Relaxed structures: Fmmm Cs2P3(111) on F-43m AlSb(110)

2 cells of Cs2P3(111) on 4 of AlSb(110), with [10-1] along [1-10]; the film is strained by +0.1% and −4.9% in the plane and +2.0% along its normal. The learned potential PET-MAD placed the film on the substrate, for up to three pairs of terminations. DFT then relaxed up to 6 Å on each side of the interface, with the rest of the substrate held and the rest of the film rigid, and the same atoms of each slab alone.

The interface (44 Al, 32 Cs, 48 P and 44 Sb atoms), relaxed in r2SCAN+rVV10:
168
Lattice="-8.7189 0 0 -4.3594 -12.3304 0 0 0 61.44" pbc="T T F"
Sb -10.903 -10.596 6.952
Sb -6.543 -10.596 6.952
Sb -6.543 -4.431 6.952
Sb -2.184 -4.431 6.952
Al -8.726 -11.844 7.763
Al -4.366 -11.844 7.763
Al -8.726 -5.679 7.763
Al -4.366 -5.679 7.763
Al -10.896 -9.275 9.28
Al -6.537 -9.275 9.28
Al -6.537 -3.109 9.28
Al -2.177 -3.109 9.28
Sb -8.717 -7.724 9.419
Sb -4.357 -7.724 9.419
Sb -8.717 -1.559 9.419
Sb -4.357 -1.559 9.419
Sb -10.897 -10.76 11.533
Sb -6.538 -10.76 11.533
Sb -6.538 -4.595 11.533
Sb -2.178 -4.595 11.533
Al -8.72 -12.31 11.578
Al -4.36 -12.31 11.578
Al -8.72 -6.145 11.578
Al -4.36 -6.145 11.578
Al -10.899 -9.248 13.736
Al -6.539 -9.248 13.736
Sb -8.719 -7.707 13.736
Sb -4.359 -7.707 13.736
Al -6.539 -3.083 13.736
Al -2.18 -3.083 13.736
Sb -8.719 -1.541 13.736
Sb -4.359 -1.541 13.736
Sb -10.899 -10.789 15.915
Sb -6.539 -10.789 15.915
Al -8.719 -6.165 15.915
Al -4.359 -6.165 15.915
Sb -6.539 -4.624 15.915
Sb -2.18 -4.624 15.915
Al -4.359 0 15.915
Al 0 0 15.915
Al -10.899 -9.248 18.095
Al -6.539 -9.248 18.095
Sb -8.719 -7.707 18.095
Sb -4.359 -7.707 18.095
Al -6.539 -3.083 18.095
Al -2.18 -3.083 18.095
Sb -8.719 -1.541 18.095
Sb -4.359 -1.541 18.095
Sb -10.899 -10.789 20.275
Sb -6.539 -10.789 20.275
Al -8.719 -6.165 20.275
Al -4.359 -6.165 20.275
Sb -6.539 -4.624 20.275
Sb -2.18 -4.624 20.275
Al -4.359 0 20.275
Al 0 0 20.275
Al -10.899 -9.248 22.454
Al -6.539 -9.248 22.454
Sb -8.719 -7.707 22.454
Sb -4.359 -7.707 22.454
Al -6.539 -3.083 22.454
Al -2.18 -3.083 22.454
Sb -8.719 -1.541 22.454
Sb -4.359 -1.541 22.454
Al -4.385 -12.319 24.613
Sb -10.908 -10.801 24.614
Sb -6.579 -10.787 24.626
Al -4.339 -6.166 24.608
Sb -6.523 -4.634 24.617
Sb -2.163 -4.631 24.614
Al -8.709 -6.188 24.683
Al -4.381 -0.024 24.671
Sb -4.349 -7.803 26.738
Sb -8.724 -1.639 26.744
Al -10.845 -9.319 26.823
Al -6.588 -9.259 26.814
Al -6.503 -3.121 26.81
Al -2.254 -3.115 26.797
Sb -8.756 -7.683 26.937
Sb -4.36 -1.506 26.921
Al -12.925 -11.928 28.364
Al -4.487 -5.771 28.37
Sb -6.707 -4.566 29.027
Al -8.509 -12.208 29.089
Sb -10.737 -10.711 29.094
Sb -6.349 -10.621 29.067
Al -8.972 -5.996 29.065
Sb -2.386 -4.404 29.101
P -9.197 -6.311 31.506
P -4 -0.666 31.497
Cs -8.758 -2.902 31.658
Cs -8.394 -9.559 31.897
Cs -3.954 -9.808 31.973
Cs -4.87 -3.978 32.018
P -2.077 -0.257 32.381
P -2.399 -6.555 32.461
P -5.792 -0.301 32.654
P -7.464 -6.269 32.777
P -6.297 -11.37 34.146
P -2.619 -5.226 34.141
P -9.958 -11.344 34.388
P -7.668 -4.941 34.479
Cs -5.319 -7.805 35.1
Cs -3.764 -2.017 35.134
P -9.641 -4.544 35.215
P -8.039 -10.968 35.278
Cs -8.044 -1.371 35.298
Cs -9.648 -7.919 35.444
Cs -10.137 -11.209 37.997
Cs -3.598 -5.043 37.997
Cs -5.836 -11.485 38.24
P -3.663 -8.534 38.201
Cs -8.016 -5.32 38.24
P -5.843 -2.369 38.201
P -5.551 -7.896 38.973
P -7.731 -1.73 38.973
P -10.548 -7.856 39.081
P -4.008 -1.691 39.081
P -5.58 -6.549 40.643
P -7.76 -0.384 40.643
P -10.582 -6.522 40.757
P -4.042 -0.357 40.757
P -10.288 -12.041 41.529
Cs -8.108 -9.1 41.49
P -3.749 -5.876 41.529
Cs -1.569 -2.934 41.49
Cs -3.814 -9.368 41.715
Cs -5.994 -3.202 41.715
Cs -6.136 -6.402 44.352
Cs -8.315 -0.237 44.352
P -6.201 -9.893 44.556
Cs -10.553 -6.678 44.595
P -8.38 -3.728 44.556
Cs -4.014 -0.513 44.595
P -8.089 -9.254 45.328
P -1.55 -3.089 45.328
P -4.366 -9.215 45.436
P -6.546 -3.05 45.436
P -8.118 -7.908 46.998
P -1.578 -1.743 46.998
P -4.4 -7.881 47.112
P -6.58 -1.716 47.112
Cs -10.646 -10.458 47.845
Cs -4.107 -4.293 47.845
P -6.287 -7.235 47.884
P -8.466 -1.07 47.884
Cs -6.352 -10.726 48.07
Cs -8.532 -4.561 48.07
Cs -8.654 -7.836 50.643
Cs -2.115 -1.67 50.643
P -8.735 -11.319 50.909
Cs -4.346 -8.078 50.913
P -2.196 -5.154 50.909
Cs -6.525 -1.913 50.913
P -10.597 -10.657 51.737
P -4.058 -4.492 51.737
P -6.889 -10.671 51.787
P -9.068 -4.506 51.787
P -10.59 -9.264 53.373
P -6.893 -9.246 53.387
P -9.072 -3.08 53.387
P -4.051 -3.099 53.373
Cs -4.43 -11.795 54.09
Cs -6.61 -5.63 54.09
P -8.745 -8.593 54.214
P -2.205 -2.427 54.214
Cs -8.765 -12.064 54.507
Cs -2.226 -5.899 54.507

The strained slab of Fmmm Cs2P3(111) alone (32 Cs and 48 P atoms), relaxed in r2SCAN+rVV10:
80
Lattice="-8.7189 0 0 -4.3594 -12.3304 0 0 0 36" pbc="T T F"
Cs -7.698 -9.922 6.614
Cs -9.868 -3.753 6.616
P -9.899 -7.19 6.78
P -3.358 -1.033 6.788
Cs -12.021 -10.204 6.928
Cs -5.484 -4.041 6.92
P -8.047 -6.588 7.697
P -3.044 -6.611 7.672
P -5.222 -0.448 7.673
P -1.505 -0.413 7.691
P -9.587 -11.329 9.261
P -5.856 -11.308 9.296
P -3.049 -5.151 9.25
P -8.037 -5.144 9.293
P -7.73 -10.653 10.13
Cs -5.567 -7.745 10.133
P -9.91 -4.5 10.138
Cs -7.748 -1.587 10.132
Cs -9.978 -7.972 10.364
Cs -3.425 -1.803 10.369
Cs -10.118 -11.267 12.962
Cs -3.579 -5.102 12.962
Cs -5.817 -11.543 13.205
P -3.644 -8.593 13.165
Cs -7.997 -5.378 13.205
P -5.824 -2.427 13.165
P -5.532 -7.954 13.938
P -7.712 -1.788 13.938
P -10.529 -7.914 14.045
P -3.99 -1.749 14.045
P -5.561 -6.607 15.607
P -7.741 -0.442 15.607
P -10.563 -6.58 15.721
P -4.024 -0.415 15.721
P -10.27 -12.1 16.494
Cs -8.09 -9.158 16.455
P -3.73 -5.934 16.494
Cs -1.551 -2.993 16.455
Cs -3.796 -9.426 16.679
Cs -5.975 -3.261 16.679
Cs -6.117 -6.46 19.317
Cs -8.296 -0.295 19.317
P -6.182 -9.951 19.52
P -8.362 -3.786 19.52
Cs -10.534 -6.737 19.56
Cs -3.995 -0.571 19.56
P -8.07 -9.312 20.292
P -1.531 -3.147 20.292
P -4.347 -9.273 20.4
P -6.527 -3.108 20.4
P -8.099 -7.966 21.962
P -1.56 -1.801 21.962
P -4.381 -7.939 22.076
P -6.561 -1.774 22.076
Cs -10.627 -10.516 22.81
P -6.268 -7.293 22.848
Cs -4.088 -4.351 22.81
P -8.448 -1.128 22.848
Cs -6.333 -10.785 23.034
Cs -8.513 -4.619 23.034
Cs -8.635 -7.894 25.607
Cs -2.096 -1.729 25.607
P -8.716 -11.377 25.873
Cs -4.327 -8.136 25.877
P -2.177 -5.212 25.873
Cs -6.506 -1.971 25.877
P -10.578 -10.715 26.701
P -4.039 -4.55 26.701
P -6.87 -10.729 26.752
P -9.05 -4.564 26.752
P -10.571 -9.322 28.337
P -4.032 -3.157 28.337
P -6.874 -9.304 28.351
P -9.053 -3.138 28.351
Cs -4.412 -11.853 29.054
Cs -6.591 -5.688 29.054
P -8.726 -8.651 29.178
P -2.187 -2.485 29.178
Cs -8.746 -12.122 29.471
Cs -2.207 -5.957 29.471
